Relaxed structures: Pnma Ca2Si(001) on Fm-3m NaCl(100)

3 cells of Ca2Si(001) on 7 of NaCl(100), with [1-10] along [01-3]; the film is strained by +1.9% and −3.4% in the plane and +0.8% along its normal. The learned potential PET-MAD placed the film on the substrate, for up to three pairs of terminations. DFT then relaxed up to 6 Å on each side of the interface, with the rest of the substrate held and the rest of the film rigid, and the same atoms of each slab alone.

The interface (60 Ca, 49 Cl, 49 Na and 30 Si atoms), relaxed in r2SCAN+rVV10:
188
Lattice="3.9255 7.8509 0 -11.7764 3.9255 0 0 0 53.76" pbc="T T F"
Cl -1.96 1.96 6.689
Cl -9.811 5.886 6.689
Cl -5.885 5.886 6.689
Cl -1.96 5.886 6.689
Cl 1.966 5.886 6.689
Cl -5.885 9.811 6.689
Cl -1.96 9.811 6.689
Na -11.773 3.925 6.795
Na -7.848 3.925 6.795
Na -3.922 3.925 6.795
Na 0.003 3.925 6.795
Na -7.848 7.85 6.795
Na -3.922 7.85 6.795
Na 0.003 7.85 6.795
Na -5.877 1.968 9.503
Na -1.952 1.968 9.503
Cl -11.774 3.925 9.534
Cl -7.848 3.925 9.534
Cl -3.923 3.925 9.534
Cl 0.002 3.925 9.534
Na -9.803 5.893 9.503
Na -5.877 5.893 9.503
Na -1.952 5.893 9.503
Na 1.974 5.893 9.503
Cl -7.848 7.85 9.534
Cl -3.923 7.85 9.534
Cl 0.002 7.85 9.534
Na -5.877 9.819 9.503
Na 0 0 12.301
Cl -5.888 1.963 12.301
Cl -1.963 1.963 12.301
Na -7.851 3.925 12.301
Na -3.926 3.925 12.301
Na 0 3.926 12.301
Cl -9.814 5.888 12.301
Cl -5.888 5.888 12.301
Cl -1.963 5.888 12.301
Cl 1.963 5.888 12.301
Na -7.851 7.851 12.301
Na -3.925 7.851 12.301
Na 0 7.851 12.301
Cl -5.888 9.814 12.301
Cl 0 0 15.077
Na -5.888 1.963 15.077
Na -1.963 1.963 15.077
Cl -7.851 3.925 15.077
Cl -3.926 3.925 15.077
Cl 0 3.926 15.077
Na -9.814 5.888 15.077
Na -5.888 5.888 15.077
Na -1.963 5.888 15.077
Na 1.963 5.888 15.077
Cl -7.851 7.851 15.077
Cl -3.925 7.851 15.077
Cl 0 7.851 15.077
Na -5.888 9.814 15.077
Na 0 0 17.853
Cl -5.888 1.963 17.853
Cl -1.963 1.963 17.853
Na -7.851 3.925 17.853
Na -3.926 3.925 17.853
Na 0 3.926 17.853
Cl -9.814 5.888 17.853
Cl -5.888 5.888 17.853
Cl -1.963 5.888 17.853
Cl 1.963 5.888 17.853
Na -7.851 7.851 17.853
Na -3.925 7.851 17.853
Na 0 7.851 17.853
Cl -5.888 9.814 17.853
Na -1.959 1.945 20.643
Cl -3.899 3.924 20.575
Na -9.828 5.902 20.611
Na -1.917 5.893 20.608
Cl -3.922 7.786 20.639
Na -5.822 9.766 20.642
Na -1.975 9.797 20.568
Cl -7.856 11.743 20.567
Cl -0.014 3.92 20.688
Cl -7.881 3.955 20.675
Na -5.9 5.864 20.694
Na 1.944 5.874 20.709
Cl -7.843 7.844 20.707
Cl 0.04 7.843 20.702
Cl -5.896 2.061 23.169
Na -7.592 11.592 23.178
Na -4.005 3.817 23.253
Cl -10.059 5.905 23.318
Cl -2.037 5.667 23.352
Na -7.954 7.662 23.542
Na -3.649 7.854 23.49
Cl -5.819 9.574 23.467
Cl 2.22 6.019 23.628
Na 0.196 4.177 23.793
Cl -5.78 5.924 23.784
Na -7.86 3.965 23.864
Na -0.302 7.79 24.086
Cl -2.105 1.915 24.198
Ca 0.21 1.624 26.136
Ca -2.364 5.461 26.186
Ca -5.104 9.431 26.21
Si -2.29 8.307 26.634
Si -8.819 4.412 26.73
Ca -6.21 5.896 26.706
Ca 2.797 5.957 26.681
Ca -3.537 2.001 26.809
Si 0.31 4.408 26.811
Ca -6.751 2.862 28.223
Ca -9.36 6.821 28.249
Ca -0.252 6.838 28.271
Si -4.194 4.389 28.443
Si -6.821 8.329 28.41
Si 2.354 8.31 28.464
Ca -10.34 3.514 29.131
Ca -3.773 7.423 29.127
Ca -1.134 3.503 29.211
Ca 2.106 5.48 30.443
Ca -4.435 1.55 30.5
Ca -7.056 5.454 30.453
Si -10.123 6.358 31.088
Si -0.964 6.358 31.088
Si -3.581 10.283 31.088
Ca -0.967 0.863 31.393
Ca -3.584 4.789 31.393
Ca -6.201 8.714 31.393
Ca -9.424 4.027 32.732
Ca -0.264 4.027 32.732
Ca -2.881 7.953 32.732
Si -2.882 2.459 33.037
Si -5.499 6.385 33.037
Si -8.116 10.31 33.037
Ca -5.98 3.344 33.674
Ca -8.597 7.27 33.674
Ca 0.563 7.27 33.674
Ca -0.088 1.381 34.984
Ca -2.704 5.306 34.984
Ca -5.321 9.232 34.984
Si -8.768 4.42 35.619
Si 0.392 4.42 35.619
Si -2.225 8.345 35.619
Ca -3.534 2.067 35.925
Ca -6.151 5.993 35.925
Ca -8.768 9.918 35.925
Ca -6.852 2.827 37.268
Ca -9.469 6.752 37.268
Ca -0.31 6.752 37.268
Si -4.233 4.396 37.571
Si -6.85 8.322 37.571
Si 2.31 8.322 37.571
Ca -10.299 3.506 38.209
Ca -1.14 3.506 38.209
Ca -3.757 7.432 38.209
Ca -4.413 1.547 39.517
Ca -7.03 5.473 39.517
Ca 2.129 5.473 39.517
Si -10.123 6.358 40.154
Si -0.964 6.358 40.154
Si -3.581 10.283 40.154
Ca -0.967 0.863 40.459
Ca -3.584 4.789 40.459
Ca -6.201 8.714 40.459
Ca -9.424 4.027 41.799
Ca -0.264 4.027 41.799
Ca -2.881 7.953 41.799
Si -2.882 2.459 42.104
Si -5.499 6.385 42.104
Si -8.116 10.31 42.104
Ca -5.948 3.356 42.751
Ca -8.565 7.281 42.751
Ca 0.594 7.281 42.751
Ca -0.066 1.393 44.039
Ca -2.683 5.319 44.039
Ca -5.3 9.244 44.039
Si -8.809 4.411 44.756
Si 0.35 4.411 44.756
Si -2.267 8.336 44.756
Ca -3.62 2.015 44.939
Ca -6.237 5.941 44.939
Ca 2.922 5.941 44.939
Ca -6.717 2.912 46.431
Si -4.183 4.426 46.446
Ca -9.334 6.837 46.431
Ca -0.175 6.837 46.431
Si -6.8 8.351 46.446
Si 2.359 8.351 46.446
Ca -1.5 3.313 47.081
Ca -4.117 7.239 47.081
Ca -6.734 11.164 47.081

The strained slab of Pnma Ca2Si(001) alone (60 Ca and 30 Si atoms), relaxed in r2SCAN+rVV10:
90
Lattice="3.9255 7.8509 0 -11.7764 3.9255 0 0 0 34.56" pbc="T T F"
Ca 0.311 1.541 6.788
Ca -2.305 5.467 6.786
Ca -4.923 9.393 6.786
Ca -3.628 1.946 7.438
Si -8.812 4.358 7.42
Si 0.348 4.358 7.42
Ca -6.244 5.871 7.437
Ca 2.915 5.871 7.438
Si -2.27 8.283 7.418
Ca -6.75 2.842 8.939
Ca -9.366 6.769 8.939
Ca -0.208 6.769 8.939
Si -4.163 4.361 9.1
Si -6.779 8.287 9.099
Si 2.379 8.286 9.1
Ca -10.3 3.462 9.823
Ca -1.14 3.462 9.823
Ca -3.759 7.388 9.822
Ca -4.422 1.501 11.153
Ca -7.039 5.426 11.153
Ca 2.119 5.427 11.153
Si -10.103 6.32 11.772
Si -0.943 6.32 11.772
Si -3.56 10.246 11.772
Ca -0.946 0.826 12.077
Ca -3.563 4.751 12.077
Ca -6.18 8.677 12.077
Ca -9.403 3.99 13.416
Ca -0.244 3.99 13.416
Ca -2.861 7.916 13.416
Si -2.861 2.422 13.722
Si -5.478 6.347 13.722
Si -8.095 10.273 13.722
Ca -5.959 3.307 14.358
Ca -8.576 7.232 14.358
Ca 0.584 7.232 14.358
Ca -0.067 1.343 15.668
Ca -2.684 5.269 15.668
Ca -5.301 9.194 15.668
Si -8.747 4.382 16.303
Si 0.413 4.382 16.303
Si -2.204 8.308 16.303
Ca -3.514 2.03 16.609
Ca -6.131 5.955 16.609
Ca -8.748 9.881 16.609
Ca -6.831 2.789 17.952
Ca -9.448 6.715 17.952
Ca -0.289 6.715 17.952
Si -4.212 4.359 18.255
Si -6.829 8.284 18.255
Si 2.33 8.284 18.255
Ca -10.279 3.469 18.894
Ca -1.119 3.469 18.894
Ca -3.736 7.394 18.894
Ca -4.392 1.51 20.202
Ca -7.009 5.435 20.202
Ca 2.15 5.435 20.202
Si -10.103 6.32 20.838
Si -0.943 6.32 20.838
Si -3.56 10.246 20.838
Ca -0.946 0.826 21.144
Ca -3.563 4.751 21.144
Ca -6.18 8.677 21.144
Ca -9.403 3.99 22.483
Ca -0.244 3.99 22.483
Ca -2.861 7.916 22.483
Si -2.861 2.422 22.788
Si -5.478 6.347 22.788
Si -8.095 10.273 22.788
Ca -5.927 3.318 23.435
Ca -8.544 7.244 23.435
Ca 0.615 7.244 23.435
Ca -0.045 1.356 24.724
Ca -2.662 5.281 24.724
Ca -5.279 9.207 24.724
Si -8.789 4.373 25.44
Si 0.371 4.373 25.44
Si -2.246 8.299 25.44
Ca -3.6 1.978 25.623
Ca -6.216 5.903 25.623
Ca 2.943 5.903 25.623
Ca -6.696 2.874 27.115
Si -4.163 4.389 27.13
Ca -9.313 6.8 27.115
Ca -0.154 6.8 27.115
Si -6.779 8.314 27.13
Si 2.38 8.314 27.13
Ca -1.479 3.276 27.765
Ca -4.096 7.201 27.765
Ca -6.713 11.127 27.765
